Relaxed structures: Pmc21 AlInN2(010) [wurtzite (10-10)] on P3121 Se(10-10)

5 cells of AlInN2(010) on 4 of Se(10-10), with [201] along [1-210]; the film is strained by +1.6% and −3.2% in the plane and +0.8% along its normal. The learned potential PET-MAD placed the film on the substrate, for up to three pairs of terminations. DFT then relaxed up to 6 Å on each side of the interface, with the rest of the substrate held and the rest of the film rigid, and the same atoms of each slab alone.

The strained slab of Pmc21 AlInN2(010) [wurtzite (10-10)] alone (40 Al, 40 In and 80 N atoms), relaxed in r2SCAN+rVV10:
160
Lattice="-8.6239 0 0 -4.312 -10.0624 0 0 0 34.56" pbc="T T F"
N -5.201 -8.978 6.781
N -7.788 -6.966 6.781
N -10.375 -4.953 6.781
N -4.339 -2.941 6.781
N -6.926 -0.928 6.781
In -9.152 -8.489 6.894
In -3.116 -6.477 6.894
In -5.703 -4.464 6.894
In -8.29 -2.452 6.894
In -2.253 -0.439 6.894
Al -12.246 -9.624 7.57
Al -6.209 -7.612 7.57
Al -8.796 -5.599 7.57
Al -2.76 -3.587 7.57
Al -5.347 -1.574 7.57
N -11.022 -8.216 7.815
N -4.985 -6.204 7.815
N -7.572 -4.191 7.815
N -1.535 -2.179 7.815
N -4.123 -0.167 7.815
N -6.708 -8.212 9.344
N -9.295 -6.199 9.344
N -3.258 -4.187 9.343
N -5.846 -2.175 9.343
N -8.433 -0.162 9.343
Al -7.921 -9.621 9.544
Al -10.508 -7.608 9.544
Al -4.471 -5.596 9.544
Al -7.059 -3.583 9.544
Al -1.022 -1.571 9.544
N -9.536 -9.016 10.383
In -4.947 -8.627 10.45
N -3.499 -7.004 10.383
In -7.534 -6.614 10.45
N -6.086 -4.991 10.383
In -10.121 -4.602 10.45
N -8.673 -2.979 10.383
In -4.085 -2.59 10.45
N -2.636 -0.966 10.383
In -6.672 -0.577 10.45
In -9.249 -8.617 12.484
In -3.212 -6.604 12.484
In -5.8 -4.591 12.484
In -8.387 -2.579 12.484
In -2.35 -0.567 12.484
N -5.22 -9.007 12.575
N -7.807 -6.994 12.575
N -10.394 -4.982 12.575
N -4.357 -2.969 12.575
N -6.945 -0.957 12.575
Al -12.234 -9.619 13.451
Al -6.198 -7.606 13.451
Al -8.785 -5.594 13.451
Al -2.748 -3.582 13.451
Al -5.335 -1.569 13.451
N -11.017 -8.198 13.602
N -4.98 -6.186 13.602
N -7.567 -4.173 13.602
N -1.53 -2.161 13.602
N -4.117 -0.148 13.602
N -6.702 -8.199 15.153
N -9.289 -6.187 15.153
N -3.253 -4.174 15.153
N -5.84 -2.162 15.153
N -8.427 -0.149 15.153
Al -7.922 -9.618 15.304
Al -10.509 -7.605 15.304
Al -4.472 -5.593 15.304
Al -7.059 -3.58 15.304
Al -1.023 -1.568 15.304
N -9.532 -9.006 16.179
N -3.496 -6.994 16.179
N -6.083 -4.981 16.179
N -8.67 -2.969 16.179
N -2.633 -0.956 16.179
In -4.935 -8.617 16.271
In -7.522 -6.605 16.271
In -10.109 -4.593 16.271
In -4.072 -2.58 16.271
In -6.659 -0.568 16.271
In -9.249 -8.617 18.29
In -3.212 -6.604 18.29
In -5.8 -4.591 18.29
In -8.387 -2.579 18.29
In -2.35 -0.567 18.29
N -5.22 -9.007 18.381
N -7.807 -6.994 18.381
N -10.394 -4.982 18.381
N -4.357 -2.969 18.381
N -6.945 -0.957 18.381
Al -12.234 -9.619 19.256
Al -6.198 -7.606 19.256
Al -8.785 -5.594 19.256
Al -2.748 -3.582 19.256
Al -5.335 -1.569 19.256
N -11.017 -8.198 19.408
N -4.98 -6.186 19.408
N -7.567 -4.173 19.408
N -1.53 -2.161 19.408
N -4.117 -0.148 19.408
N -6.702 -8.199 20.959
N -9.289 -6.187 20.959
N -3.253 -4.174 20.959
N -5.84 -2.162 20.959
N -8.427 -0.149 20.959
Al -7.922 -9.618 21.11
Al -10.509 -7.605 21.11
Al -4.472 -5.593 21.11
Al -7.059 -3.58 21.11
Al -1.023 -1.568 21.11
N -9.532 -9.006 21.985
N -3.496 -6.994 21.985
N -6.083 -4.981 21.985
N -8.67 -2.969 21.985
N -2.633 -0.956 21.985
In -4.935 -8.617 22.077
In -7.522 -6.605 22.077
In -10.109 -4.593 22.077
In -4.072 -2.58 22.077
In -6.659 -0.568 22.077
In -9.256 -8.63 24.099
In -3.22 -6.618 24.099
In -5.807 -4.605 24.099
In -8.394 -2.593 24.099
In -2.357 -0.581 24.099
N -5.226 -9.017 24.17
N -7.813 -7.005 24.17
N -10.4 -4.992 24.17
N -4.363 -2.98 24.17
N -6.95 -0.967 24.17
Al -12.233 -9.621 25.001
Al -6.196 -7.608 25.001
Al -8.784 -5.596 25.001
Al -2.747 -3.583 25.001
Al -5.334 -1.571 25.001
N -11.018 -8.213 25.213
N -4.982 -6.2 25.213
N -7.569 -4.188 25.213
N -1.532 -2.175 25.213
N -4.119 -0.163 25.213
N -6.706 -8.215 26.736
N -9.293 -6.202 26.736
N -3.256 -4.19 26.736
N -5.843 -2.178 26.736
N -8.43 -0.165 26.736
Al -7.929 -9.621 26.977
Al -10.516 -7.609 26.977
Al -4.48 -5.596 26.977
Al -7.067 -3.584 26.977
Al -1.03 -1.571 26.977
In -4.831 -8.482 27.642
In -7.418 -6.469 27.642
In -10.005 -4.457 27.642
In -3.968 -2.444 27.642
In -6.555 -0.431 27.642
N -9.51 -8.975 27.782
N -3.473 -6.963 27.782
N -6.06 -4.95 27.782
N -8.647 -2.938 27.782
N -2.611 -0.925 27.782
